Relaxed structures: In0.125Al0.3125Ga0.5625As/Zn0.75Cd0.25Se on Ge(110)

Each layer is strained to the substrate's lattice, and an alloy is one quasirandom cell.

A superlattice of the two layers (Al10As32Cd8Ga18In4Se32Zn24), relaxed in r2SCAN:
128
Lattice="7.9903 0 0 0 11.3 0 0 0 32.8553" pbc="T T T"
As 5.997 10.036 0.894
As 2.078 4.119 0.982
As 5.913 4.132 1.041
Al 7.985 0.097 1.087
In 0.009 5.618 1.117
Ga 3.987 5.576 1.122
Ga 4.003 0.068 1.181
As 1.992 10.032 1.187
In 5.973 8.604 3.048
As 7.981 1.507 3.099
Al 2.006 2.896 3.097
Al 5.987 2.911 3.141
As 3.912 7.045 3.079
Ga 2.029 8.586 3.146
As 4.006 1.503 3.156
As 0.096 7.146 3.182
Ga 0.018 0.103 5.133
As 1.993 4.298 5.13
As 5.999 4.332 5.144
Al 0.017 5.736 5.149
Ga 3.98 5.722 5.141
Ga 3.982 0.11 5.16
As 2.018 9.98 5.159
As 5.981 10.051 5.196
As 0.01 1.511 7.147
Ga 2.011 2.895 7.133
Al 5.983 2.903 7.144
As 0.001 7.228 7.071
Ga 5.974 8.592 7.139
As 3.989 1.498 7.153
As 3.993 7.142 7.152
Ga 2.016 8.591 7.17
As 5.998 10.046 9.095
Al 0.018 0.117 9.165
Ga 3.983 0.107 9.172
As 2.081 4.203 9.182
As 5.9 4.225 9.194
In 0.008 5.73 9.182
Ga 3.976 5.709 9.155
As 1.999 9.974 9.196
As 4 1.458 11.227
As 7.989 1.488 11.208
Al 2.016 2.875 11.239
Al 5.978 2.886 11.236
As 3.907 7.063 11.192
Ga 2.024 8.598 11.232
As 0.096 7.153 11.329
In 5.971 8.61 11.254
As 5.997 4.321 13.234
Ga 3.981 5.719 13.229
As 2.009 10.005 13.245
Ga 0.019 0.142 13.273
Ga 3.983 0.143 13.285
As 1.995 4.292 13.258
Al 0.014 5.724 13.274
As 5.99 10.079 13.39
Ga 1.998 2.861 15.236
Al 5.995 2.902 15.232
As 3.993 7.104 15.24
Ga 1.996 8.493 15.16
Ga 5.992 8.496 15.232
As 4.002 1.513 15.282
As 7.986 1.502 15.298
As 0 7.113 15.264
Zn 3.995 0.006 17.148
Zn 7.981 0.015 17.197
Zn 0.01 5.683 17.188
Zn 3.982 5.689 17.194
Se 1.994 9.872 17.213
Se 1.99 4.222 17.324
Se 5.997 4.228 17.288
Se 5.987 9.863 17.305
Se 3.994 1.376 19.163
Se 7.988 7.04 19.216
Se 3.994 7.075 19.225
Zn 1.978 8.448 19.202
Se 7.982 1.276 19.313
Zn 1.969 2.71 19.286
Zn 6.017 2.704 19.251
Zn 6.009 8.449 19.313
Se 1.907 9.797 21.23
Cd 4.029 0.002 21.382
Se 2 3.915 21.408
Se 5.987 3.886 21.379
Cd 4.006 5.578 21.371
Cd 7.977 5.564 21.367
Se 6.088 9.695 21.428
Zn 7.965 11.252 21.394
Se 0.002 1.265 23.498
Zn 1.971 2.716 23.539
Zn 6.02 2.709 23.528
Zn 6.015 8.43 23.535
Cd 2 8.474 23.48
Se 3.994 1.368 23.607
Se 4.1 6.944 23.595
Se 7.904 6.929 23.582
Se 5.994 9.835 25.545
Se 1.986 4.141 25.553
Se 6.01 4.114 25.56
Zn 4.015 5.531 25.581
Zn 7.979 5.536 25.557
Se 1.998 9.926 25.645
Zn 4.021 11.258 25.581
Zn 7.966 11.267 25.584
Se 4.002 1.409 27.511
Se 3.994 7.031 27.525
Se 7.985 7.015 27.483
Zn 1.981 8.417 27.546
Zn 6.001 8.427 27.549
Se 7.974 1.301 27.635
Zn 1.967 2.729 27.573
Zn 6.018 2.74 27.584
Se 1.903 9.76 29.577
Se 1.996 3.926 29.7
Se 5.983 3.888 29.731
Cd 4.006 5.583 29.715
Cd 7.967 5.566 29.659
Se 6.073 9.677 29.661
Zn 7.962 11.213 29.684
Cd 4.016 11.27 29.685
Se 0.008 1.291 31.794
Se 7.891 7.059 31.8
Se 3.979 1.351 31.921
Zn 1.988 2.762 31.852
Zn 5.993 2.755 31.912
Se 4.083 6.98 31.941
Zn 5.97 8.548 31.857
Cd 2.015 8.599 31.928
